Relaxed crystal structures

LiFeO(AsO4) (P-1), relaxed in r2SCAN+U:
{"group": "P-1", "cell": {"a": 5.228, "b": 5.483, "c": 6.811, "alpha": 104.45, "beta": 102.14, "gamma": 108.64}, "sites": [["Fe", "1a", 0, 0, 0], ["Fe", "1b", 0, 0, 0.5], ["As", "2i", 0.3096, 0.6671, 0.2564], ["Li", "2i", 0.66, 0.2764, 0.2052], ["O", "2i", 0.9024, 0.0519, 0.2458], ["O", "2i", 0.0291, 0.6364, 0.3465], ["O", "2i", 0.6089, 0.7974, 0.4687], ["O", "2i", 0.3066, 0.3616, 0.1172], ["O", "2i", 0.3055, 0.8542, 0.0923]]}
